Relaxed surfaces of Fe3SiCo4 (I-4m2)

Miller indices refer to the conventional cell with roughly a = 4.0 Å, c = 11.3 Å. A slab's termination, or an adsorbate's site, needn't be the most stable one. Unless it was free, the lattice is the bulk crystal's, which may come from another functional.

A (114) slab (24 Co, 18 Fe and 6 Si atoms, net moment 92 μB), relaxed in r2SCAN:
48
Lattice="5.5791 0 0 2.7895 7.9989 0 0 0 24.1985" pbc="T T F"
Fe 4.231 5.962 6.993
Si 5.638 7.981 7.048
Fe 5.538 0.001 7.117
Fe 1.442 2.045 7.072
Co 4.163 2.019 7.188
Co 2.782 4.049 7.186
Co 5.584 3.965 7.155
Co 6.974 5.994 7.212
Co 1.383 0.053 9.076
Fe 4.179 0.083 9.135
Co 2.769 2.038 9.103
Co 5.591 2.058 9.08
Fe 6.96 4.027 9.063
Co 4.186 4.064 9.109
Si 2.805 6.052 9.089
Fe 5.544 6.066 9.099
Co 2.787 0.117 11.109
Co 5.576 0.1 11.087
Co 1.383 2.128 11.12
Fe 4.19 2.074 11.06
Fe 2.783 4.107 11.097
Si 5.578 4.112 11.109
Fe 4.177 6.137 11.131
Co 6.97 6.091 11.083
Fe 1.387 0.132 13.068
Co 4.18 0.179 13.115
Si 2.789 2.158 13.089
Fe 5.573 2.162 13.102
Co 4.172 4.141 13.078
Fe 6.98 4.195 13.138
Co 2.787 6.17 13.111
Co 5.577 6.153 13.089
Fe 2.755 0.204 15.1
Si 5.594 0.218 15.11
Co 1.396 2.206 15.089
Fe 4.17 2.243 15.136
Co 2.801 4.212 15.119
Co 5.559 4.231 15.095
Co 4.172 6.216 15.122
Fe 6.968 6.187 15.063
Co 4.184 0.275 16.986
Co 5.572 2.22 17.013
Co 2.795 2.304 17.044
Co 6.953 4.25 17.01
Fe 4.232 4.225 17.127
Fe 2.748 6.269 17.081
Fe 1.442 0.307 17.206
Si 5.638 6.288 17.15

A (100) slab (24 Co, 18 Fe and 6 Si atoms, net moment 91.8 μB), relaxed in r2SCAN:
48
Lattice="3.945 0 0 0 11.4642 0 0 0 24.0025" pbc="T T F"
Fe 0 1.416 6.991
Fe 0 4.188 7.008
Fe 1.972 5.774 7.091
Co 1.972 8.667 7.111
Co 0 10.068 7.135
Si 1.972 11.414 7.054
Co 1.972 2.782 7.165
Co 0 7.198 7.185
Co 0 2.849 8.994
Co 1.972 4.328 9.006
Si 0 5.728 9.018
Fe 1.972 7.236 9.018
Fe 0 0.013 9.057
Co 1.972 1.387 9.067
Co 0 8.629 9.072
Fe 1.972 10.002 9.063
Fe 0 1.486 11.027
Co 1.972 2.855 10.992
Fe 0 4.251 10.975
Fe 1.972 5.739 10.994
Co 0 7.151 11.002
Co 1.972 8.624 11.034
Si 1.972 11.461 11.043
Co 0 10.058 11.051
Fe 0 0.007 13.008
Co 1.972 1.419 13
Co 0 2.892 12.968
Co 1.972 4.326 12.951
Si 0 5.729 12.96
Fe 1.972 7.218 12.975
Co 0 8.587 13.011
Fe 1.972 9.983 13.028
Co 1.972 2.897 14.931
Fe 0 4.27 14.94
Fe 1.972 5.745 14.946
Co 0 7.119 14.936
Fe 0 1.504 14.985
Co 1.972 8.581 15.008
Co 0 10.06 14.996
Si 1.972 11.46 14.985
Co 1.972 1.466 16.818
Co 0 8.514 16.837
Fe 0 0.042 16.912
Co 0 2.935 16.891
Co 1.972 4.336 16.868
Si 0 5.682 16.948
Fe 1.972 7.149 17.012
Fe 1.972 9.92 16.995

A (217) slab (36 Co, 27 Fe and 9 Si atoms, net moment 138.6 μB), relaxed in r2SCAN with the first 26 atoms held:
72
Lattice="8.4714 0 0 -0.9186 8.7733 0 0 0 24.7672" pbc="T T F"
Co 0.11 5.333 10.495
Fe 6.257 5.977 10.671
Fe 3.879 6.615 10.788
Co 1.543 7.257 10.95
Co -0.824 7.896 11.08
Co 5.296 8.537 11.225
Si 3.879 0.406 11.388
Fe 1.5 1.044 11.504
Co 7.662 1.689 11.696
Fe 5.338 2.333 11.871
Fe 2.96 2.971 11.988
Co 0.624 3.613 12.15
Co 6.729 4.252 12.28
Co 4.377 4.893 12.425
Si 2.041 5.535 12.588
Fe -0.337 6.173 12.705
Co 5.825 6.819 12.896
Fe 3.501 7.462 13.071
Fe 1.123 8.1 13.188
Co 7.258 8.742 13.351
Co 5.81 0.608 13.48
Co 3.459 1.249 13.626
Si 1.123 1.891 13.788
Fe 7.216 2.529 13.905
Co 4.907 3.175 14.096
Fe 2.583 3.818 14.272
Fe 1.448 8.126 7.163
Fe 8.391 0.081 7.276
Co 6.054 0.782 7.531
Co 3.697 1.33 7.55
Co 1.393 1.933 7.746
Si 7.554 2.586 7.741
Fe 5.169 3.189 7.889
Co 2.873 3.85 8.179
Fe 0.566 4.504 8.215
Fe 6.636 5.141 8.402
Co 4.275 5.725 8.641
Co 1.929 6.374 8.707
Co -0.381 7.051 8.8
Si 5.754 7.591 8.793
Fe 3.387 8.273 8.932
Co 1.96 0.193 9.302
Fe 8.068 0.828 9.473
Fe 5.688 1.511 9.646
Co 3.369 2.12 9.754
Co 0.984 2.771 9.898
Co 7.135 3.425 10.036
Si 4.802 4.04 10.187
Fe 2.411 4.676 10.315
Fe 0.191 4.47 14.392
Co 6.332 5.096 14.549
Co 3.99 5.72 14.694
Co 1.634 6.365 14.816
Si -0.69 6.997 14.944
Fe 5.415 7.658 15.063
Co 3.089 8.312 15.264
Fe 1.66 0.175 15.472
Fe 7.713 0.889 15.705
Co 5.398 1.465 15.799
Co 3.03 2.105 15.898
Co 0.722 2.765 16.013
Si 6.873 3.357 16.21
Fe 4.473 3.938 16.35
Co 2.193 4.657 16.436
Fe -0.123 5.262 16.717
Fe 5.932 5.942 16.76
Co 3.575 6.587 16.838
Co 1.252 7.212 16.992
Co 7.425 7.795 17.049
Si 5.152 8.383 17.325
Fe 3.664 0.344 17.419
Co 1.239 0.961 17.549

A (215) slab (32 Co, 24 Fe and 8 Si atoms, net moment 123.6 μB), relaxed in r2SCAN with the first 24 atoms held:
64
Lattice="8.4714 0 0 -3.8786 7.5313 0 0 0 25.1233" pbc="T T F"
Co 1.417 3.269 10.527
Co 3.784 3.892 10.719
Co 6.135 4.524 10.898
Si 0 5.166 11.062
Fe 2.378 5.782 11.265
Co 4.688 6.44 11.405
Fe -1.46 7.089 11.559
Fe 4.797 0.174 11.761
Co 7.133 0.816 11.926
Co 1.028 1.439 12.117
Co 3.38 2.072 12.296
Si 5.716 2.714 12.46
Fe -0.377 3.33 12.663
Co 1.932 3.988 12.803
Fe 4.256 4.637 12.957
Fe -1.837 5.253 13.159
Co 0.499 5.895 13.324
Co 2.865 6.518 13.516
Co -3.254 7.151 13.694
Si 2.96 0.261 13.859
Fe 5.338 0.877 14.061
Co 7.648 1.536 14.202
Fe 1.5 2.185 14.355
Fe 3.879 2.801 14.558
Fe -2.437 5.613 7.135
Fe 2.272 6.908 7.348
Co -0.123 6.369 7.359
Fe 0.064 0.115 7.672
Co 2.408 0.666 7.867
Co 4.791 1.243 8.019
Co 7.061 1.917 8.21
Si 0.917 2.525 8.231
Fe 3.329 3.14 8.394
Co 5.583 3.812 8.637
Fe -0.571 4.414 8.612
Fe 1.809 5.047 8.902
Co 4.136 5.717 9.025
Co -1.924 6.318 9.317
Co 0.437 6.967 9.529
Si 6.649 0.089 9.678
Fe 0.55 0.706 9.89
Co 2.857 1.383 10.036
Fe 5.176 2.015 10.179
Fe -0.908 2.653 10.38
Co 6.211 3.43 14.711
Co 0.105 4.071 14.908
Co 2.436 4.691 15.084
Si 4.77 5.301 15.221
Fe -1.333 5.971 15.465
Co 0.986 6.604 15.594
Fe 3.341 7.23 15.683
Fe 1.132 0.442 16.091
Co 3.477 1.003 16.167
Co 5.856 1.605 16.327
Co -0.341 2.283 16.511
Si 2.007 2.864 16.687
Fe 4.387 3.416 16.912
Co -1.819 4.158 16.908
Fe 0.493 4.78 17.17
Fe 2.916 5.42 17.308
Co 5.242 5.999 17.333
Co -0.88 6.659 17.613
Co 1.474 7.334 17.742
Si 7.713 0.304 17.895

A (217) slab (36 Co, 27 Fe and 9 Si atoms, net moment 138.7 μB), relaxed in r2SCAN with the first 26 atoms held:
72
Lattice="8.4714 0 0 -0.9186 8.7733 0 0 0 24.7512" pbc="T T F"
Fe -0.337 6.173 10.479
Co 5.825 6.819 10.671
Fe 3.501 7.462 10.846
Fe 1.123 8.1 10.963
Co 7.258 8.742 11.126
Co 5.81 0.608 11.255
Co 3.459 1.249 11.4
Si 1.123 1.891 11.563
Fe 7.216 2.529 11.68
Co 4.907 3.175 11.871
Fe 2.583 3.818 12.047
Fe 0.204 4.456 12.163
Co 6.34 5.099 12.326
Co 3.973 5.738 12.455
Co 1.622 6.378 12.601
Si -0.714 7.021 12.763
Fe 5.379 7.659 12.88
Co 3.07 8.304 13.071
Fe 1.664 0.174 13.247
Fe 7.757 0.812 13.364
Co 5.421 1.455 13.526
Co 3.055 2.094 13.656
Co 0.703 2.734 13.801
Si 6.839 3.377 13.964
Fe 4.46 4.015 14.08
Co 2.151 4.66 14.272
Co 1.993 0.271 7.283
Fe 8.089 0.827 7.276
Fe 5.606 1.563 7.451
Co 3.311 2.207 7.703
Co 0.962 2.765 7.74
Co 7.123 3.399 7.913
Si 4.795 4.063 7.914
Fe 2.404 4.661 8.003
Co 0.125 5.327 8.34
Fe 6.285 5.996 8.39
Fe 3.877 6.618 8.571
Co 1.526 7.197 8.752
Co -0.806 7.88 8.841
Si 3.922 0.285 8.953
Co 5.345 8.532 8.973
Fe 1.518 1.059 9.306
Co 7.652 1.679 9.462
Fe 5.3 2.313 9.65
Fe 2.946 3.024 9.815
Co 0.609 3.615 9.934
Co 6.706 4.257 10.065
Co 4.389 4.916 10.206
Si 2.049 5.519 10.357
Fe -0.171 5.314 14.446
Fe 5.912 5.952 14.563
Co 3.586 6.583 14.724
Co 1.241 7.207 14.871
Co 7.353 7.857 14.98
Si 5.041 8.505 15.13
Fe 3.576 0.369 15.232
Co 1.236 1.022 15.434
Fe 7.369 1.713 15.777
Fe 4.956 2.367 15.86
Co 2.633 2.943 15.986
Co 0.278 3.609 16.032
Co 6.447 4.247 16.124
Si 4.119 4.831 16.383
Fe 1.723 5.428 16.531
Co -0.545 6.153 16.603
Fe 5.595 6.727 16.869
Fe 3.198 7.428 16.92
Co 0.851 8.081 17.021
Co 6.989 8.648 17.143
Co 5.622 0.489 17.238
Si 3.35 1.103 17.496
Fe 0.944 1.828 17.567

A (215) slab (32 Co, 24 Fe and 8 Si atoms, net moment 123.6 μB), relaxed in r2SCAN with the first 24 atoms held:
64
Lattice="8.4714 0 0 -3.8786 7.5313 0 0 0 25.1233" pbc="T T F"
Si 0 5.166 10.566
Fe 2.378 5.782 10.768
Co 4.688 6.44 10.908
Fe -1.46 7.089 11.062
Fe 4.797 0.174 11.265
Co 7.133 0.816 11.429
Co 1.028 1.439 11.621
Co 3.38 2.072 11.799
Si 5.716 2.714 11.964
Fe -0.377 3.33 12.166
Co 1.932 3.988 12.307
Fe 4.256 4.637 12.46
Fe -1.837 5.253 12.663
Co 0.499 5.895 12.827
Co 2.865 6.518 13.019
Co -3.254 7.151 13.198
Si 2.96 0.261 13.362
Fe 5.338 0.877 13.565
Co 7.648 1.536 13.705
Fe 1.5 2.185 13.859
Fe 3.879 2.801 14.061
Co 6.214 3.443 14.225
Co 0.11 4.066 14.417
Co 2.461 4.698 14.596
Fe 0.036 0.053 7.188
Co 2.43 0.681 7.454
Co 4.851 1.257 7.556
Si 0.953 2.559 7.72
Co 7.131 1.952 7.762
Fe 3.372 3.109 7.932
Co 5.63 3.824 8.177
Fe -0.541 4.462 8.177
Fe 1.874 5.075 8.476
Co 4.241 5.678 8.665
Co -1.916 6.32 8.798
Si 2.709 7.505 8.946
Co 0.378 6.931 8.969
Fe 0.535 0.703 9.37
Co 2.868 1.374 9.568
Fe 5.228 1.996 9.663
Fe -0.869 2.661 9.905
Co 1.449 3.287 10.041
Co 3.797 3.876 10.217
Co -2.322 4.521 10.399
Si 4.793 5.324 14.752
Fe -1.291 5.952 14.956
Co 1.006 6.598 15.103
Fe 3.328 7.257 15.24
Fe 1.099 0.345 15.436
Co 3.442 0.987 15.578
Co 5.851 1.635 15.77
Co -0.199 2.273 16.151
Si 2.122 2.944 16.257
Fe 4.481 3.514 16.447
Co -1.734 4.166 16.483
Fe 0.539 4.781 16.706
Fe 2.952 5.443 16.838
Co 5.312 6.029 16.925
Co -0.839 6.699 17.122
Co 1.484 7.364 17.271
Si 7.688 0.216 17.584
Fe 1.523 1.002 17.656
Co 3.905 1.65 17.744
Fe 6.32 2.269 17.932

A (103) slab (16 Co, 12 Fe and 4 Si atoms, net moment 61.4 μB), relaxed in r2SCAN with the first 12 atoms held:
32
Lattice="3.945 0 0 -1.9725 8.2385 0 0 0 24.7512" pbc="T T F"
Co 1.972 3.003 10.481
Co 1.972 0.57 10.804
Co 0 6.39 11.142
Si 0 3.988 11.498
Fe 0 1.543 11.808
Co 1.972 7.407 12.192
Fe 1.972 5.017 12.56
Fe 1.972 2.571 12.87
Co 1.972 0.17 13.225
Co 0 5.975 13.548
Co 0 3.557 13.887
Si 0 1.155 14.242
Fe 0 2.474 7.152
Fe 1.972 8.191 7.468
Co 1.972 5.753 7.907
Co 1.972 3.356 8.127
Co 1.972 0.996 8.373
Si 0 6.868 8.586
Fe 0 4.425 8.91
Co 0 2.023 9.452
Fe 1.972 7.851 9.796
Fe 1.972 5.384 10.167
Fe 1.972 6.966 14.522
Co 1.972 4.579 14.924
Fe 1.972 2.196 15.315
Fe 0 7.937 15.72
Co 0 5.556 15.982
Co 0 3.159 16.331
Co 0 0.786 16.542
Si 1.972 6.689 16.896
Fe 1.972 4.233 17.219
Co 1.972 1.744 17.526

A (118) slab (36 Co, 27 Fe and 9 Si atoms, net moment 139.9 μB), relaxed in r2SCAN:
72
Lattice="5.5791 0 0 2.7895 12.5443 0 0 0 25.6425" pbc="T T F"
Fe 1.413 1.801 7.182
Co 4.175 1.996 7.248
Co 2.76 3.785 7.842
Co 5.63 3.758 7.795
Si 2.793 10.135 7.842
Fe 5.568 10.056 7.806
Fe 4.213 5.651 8.267
Fe 6.963 12.053 8.282
Co 4.18 11.989 8.365
Co 1.411 5.664 8.473
Fe 2.788 7.632 8.895
Si 5.601 7.551 8.945
Co 2.783 1.308 9.022
Co 5.581 1.327 9.029
Fe 1.386 3.193 9.643
Co 6.945 9.478 9.635
Co 4.188 3.244 9.676
Fe 4.204 9.495 9.666
Co 2.77 11.382 10.235
Si 2.807 5.124 10.276
Fe 5.555 5.129 10.288
Co 5.589 11.409 10.254
Co 1.395 0.739 10.948
Fe 4.181 0.71 10.88
Co 4.167 7.02 10.87
Fe 6.99 7.035 10.927
Co 5.579 8.882 11.533
Fe 2.79 2.623 11.572
Si 5.572 2.616 11.585
Co 2.789 8.913 11.553
Fe 4.185 10.776 12.111
Co 1.391 4.511 12.178
Fe 4.183 4.543 12.235
Co 6.961 10.8 12.18
Si 2.789 0.138 12.821
Fe 5.574 0.138 12.821
Co 2.791 6.407 12.814
Co 5.581 6.414 12.828
Fe 6.973 8.278 13.407
Fe 1.395 2.044 13.531
Co 4.171 2.02 13.463
Co 4.18 8.309 13.465
Co 2.789 3.938 14.109
Co 5.579 3.907 14.089
Si 2.783 10.205 14.058
Fe 5.579 10.197 14.071
Fe 4.2 5.785 14.715
Co 4.185 12.081 14.695
Co 1.377 5.801 14.773
Fe 6.97 12.11 14.762
Co 2.799 1.411 15.388
Co 5.559 1.438 15.408
Fe 2.766 7.692 15.354
Si 5.597 7.696 15.366
Fe 1.413 3.325 15.977
Co 4.154 3.343 16.007
Fe 4.175 9.627 15.999
Co 6.977 9.577 15.967
Co 2.791 11.494 16.614
Co 5.572 11.512 16.621
Fe 5.577 5.188 16.747
Si 2.811 5.27 16.698
Co 4.201 7.157 17.17
Co 1.388 0.831 17.278
Fe 4.171 0.767 17.359
Fe 7.003 7.169 17.375
Si 5.579 2.685 17.8
Fe 2.779 2.764 17.837
Co 5.549 9.035 17.801
Co 2.84 9.062 17.847
Co 6.963 10.824 18.395
Fe 4.202 11.018 18.46

A (213) slab (28 Co, 21 Fe and 7 Si atoms, net moment 108.7 μB), relaxed in r2SCAN with the first 22 atoms held:
56
Lattice="6.3748 0 0 1.2207 8.7364 0 0 0 25.1378" pbc="T T F"
Fe 5.873 8.086 10.497
Si 3.934 6.576 10.679
Co 2.05 5.058 10.886
Co 6.52 3.542 11.084
Co 4.596 2.03 11.272
Fe 2.713 0.512 11.479
Fe 1.994 7.738 11.661
Co 6.501 6.217 11.875
Fe 4.653 4.694 12.099
Si 2.713 3.184 12.28
Co 0.829 1.666 12.488
Co 5.3 0.15 12.685
Co 4.596 7.374 12.874
Fe 2.713 5.856 13.081
Fe 0.773 4.345 13.262
Co 5.28 2.825 13.477
Fe 3.432 1.302 13.701
Si 2.713 8.528 13.882
Co 7.204 7.01 14.09
Co 5.3 5.494 14.287
Co 3.376 3.982 14.476
Fe 1.492 2.464 14.683
Co 2.615 7.783 7.213
Fe 7.174 6.201 7.311
Si 5.235 4.714 7.54
Co 3.361 3.217 7.834
Co 1.49 1.588 7.976
Co 5.888 0.073 8.184
Fe 5.146 7.307 8.265
Fe 3.193 5.742 8.358
Co 1.297 4.251 8.618
Fe 5.864 2.667 8.767
Si 3.903 1.167 8.937
Co 3.275 8.426 9.312
Co 1.381 6.915 9.49
Co 5.832 5.452 9.711
Fe 3.96 3.933 9.917
Fe 2.017 2.405 10.051
Co 0.134 0.893 10.304
Fe 5.944 0.944 14.86
Co 5.279 8.165 15.088
Fe 3.423 6.636 15.335
Si 1.461 5.106 15.418
Co 5.977 3.603 15.677
Co 4.084 2.11 15.829
Co 2.169 0.609 16.109
Fe 1.491 7.872 16.387
Fe 5.937 6.308 16.559
Co 4.094 4.744 16.722
Fe 2.252 3.149 16.964
Si 0.269 1.692 17.12
Co 4.688 0.291 17.203
Co 4.015 7.412 17.415
Co 2.112 5.773 17.456
Fe 6.602 4.268 17.807
Fe 4.54 2.76 17.997

A (112) slab (20 Co, 15 Fe and 5 Si atoms, net moment 77.3 μB), relaxed in r2SCAN with the first 16 atoms held:
40
Lattice="5.5791 0 0 0 6.3748 0 0 0 26.0666" pbc="T T F"
Fe 0 3.934 10.837
Si 2.79 3.934 10.837
Fe 1.395 1.994 11.444
Co 4.184 2.05 11.472
Co 0 0.146 12.096
Co 2.79 0.126 12.087
Co 1.395 4.596 12.711
Fe 4.184 4.653 12.738
Si 0 2.713 13.345
Fe 2.79 2.713 13.345
Co 1.395 0.829 13.98
Fe 4.184 0.773 13.953
Co 0 5.28 14.595
Co 2.79 5.3 14.604
Fe 1.395 3.432 15.247
Co 4.184 3.376 15.219
Co 2.769 2.563 7.171
Co 5.572 2.702 7.184
Fe 4.213 0.786 7.689
Co 1.363 0.775 7.774
Si 0.033 5.152 8.234
Fe 2.759 5.178 8.273
Fe 4.176 3.262 8.913
Co 1.413 3.287 8.979
Co 2.798 1.361 9.592
Co 5.557 1.356 9.612
Co 4.179 5.802 10.16
Fe 1.392 5.871 10.197
Si 2.814 1.518 15.89
Fe 5.56 1.493 15.875
Fe 1.407 5.938 16.455
Co 4.173 5.978 16.498
Co 2.787 4.012 17.116
Co 5.569 4.091 17.097
Co 1.39 2.136 17.673
Fe 4.277 2.269 17.9
Fe 2.784 0.268 18.337
Si 0.016 0.266 18.408
Co 1.404 4.79 18.844
Fe 4.16 4.598 18.939
